Relaxed surfaces of Ca2AlGe2 (Ibam)

Miller indices refer to the conventional cell with roughly a = 6.5 Å, b = 12.4 Å, c = 6.1 Å. A slab's termination, or an adsorbate's site, needn't be the most stable one. Unless it was free, the lattice is the bulk crystal's, which may come from another functional.

A (010) slab (4 Al, 8 Ca and 8 Ge atoms), relaxed in RPBE:
20
Lattice="6.1795 0 0 0 6.6973 0 0 0 25.0288" pbc="T T F"
Ca 3.09 1.237 7.64
Ca 0 5.46 7.64
Ge 0 1.886 7.814
Ge 3.09 4.812 7.814
Al 1.545 3.349 9.334
Al 4.635 3.349 9.334
Ge 3.09 1.842 10.764
Ge 0 4.856 10.764
Ca 0 1.266 11.166
Ca 3.09 5.431 11.166
Ca 3.09 2.083 13.862
Ca 0 4.615 13.862
Ge 0 1.507 14.264
Ge 3.09 5.19 14.264
Al 1.545 0 15.695
Al 4.635 0 15.695
Ge 3.09 1.463 17.214
Ge 0 5.234 17.214
Ca 0 2.111 17.389
Ca 3.09 4.586 17.389

A (010) slab with N added as an adsorbate (4 Al, 8 Ca, 8 Ge and 1 N atoms), relaxed in RPBE with the first 12 atoms held:
21
Lattice="6.1795 0 0 0 6.6973 0 0 0 25.0288" pbc="T T F"
Ca 3.09 1.237 6.39
Ca 0 5.46 6.39
Ge 0 1.886 6.564
Ge 3.09 4.812 6.564
Al 1.545 3.349 8.084
Al 4.635 3.349 8.084
Ge 3.09 1.842 9.514
Ge 0 4.856 9.514
Ca 0 1.266 9.916
Ca 3.09 5.431 9.916
Ca 3.09 2.083 12.612
Ca 0 4.615 12.612
Ge 6.17 1.575 13.082
Ge 3.099 5.123 13.082
Al 1.545 0 14.32
Al 4.635 0 14.367
Ge 3.123 1.416 16.05
Ge 6.146 5.282 16.05
N 1.545 0 16.232
Ca 0.101 1.95 16.263
Ca 2.989 4.747 16.263

A (010) slab with N added as an adsorbate (4 Al, 8 Ca, 8 Ge and 1 N atoms), relaxed in RPBE with the first 12 atoms held:
21
Lattice="6.1795 0 0 0 6.6973 0 0 0 25.0288" pbc="T T F"
Ca 3.09 1.237 6.39
Ca 0 5.46 6.39
Ge 0 1.886 6.564
Ge 3.09 4.812 6.564
Al 1.545 3.349 8.084
Al 4.635 3.349 8.084
Ge 3.09 1.842 9.514
Ge 0 4.856 9.514
Ca 0 1.266 9.916
Ca 3.09 5.431 9.916
Ca 3.09 2.083 12.612
Ca 0 4.615 12.612
Ge 0.017 1.48 13.117
Ge 3.017 5.124 13.074
Al 4.652 6.607 14.383
Al 1.694 0.066 14.484
Ge 3.486 1.753 15.765
Ge 6.054 5.183 16.128
N 1.375 6.428 16.313
Ca 0.278 1.871 16.373
Ca 3.029 4.798 16.401

A (010) slab (4 Al, 8 Ca and 8 Ge atoms), relaxed in r2SCAN:
20
Lattice="6.0767 0 0 0 6.5793 0 0 0 24.8694" pbc="T T F"
Ca 3.038 1.227 7.608
Ca 0 5.353 7.608
Ge 0 1.837 7.838
Ge 3.038 4.742 7.838
Al 1.519 3.29 9.311
Al 4.557 3.29 9.311
Ge 3.038 1.807 10.708
Ge 0 4.772 10.708
Ca 0 1.235 11.116
Ca 3.038 5.344 11.116
Ca 3.038 2.054 13.753
Ca 0 4.525 13.753
Ge 0 1.482 14.161
Ge 3.038 5.097 14.161
Al 1.519 0 15.558
Al 4.557 0 15.558
Ge 3.038 1.452 17.031
Ge 0 5.127 17.031
Ca 0 2.063 17.262
Ca 3.038 4.516 17.262
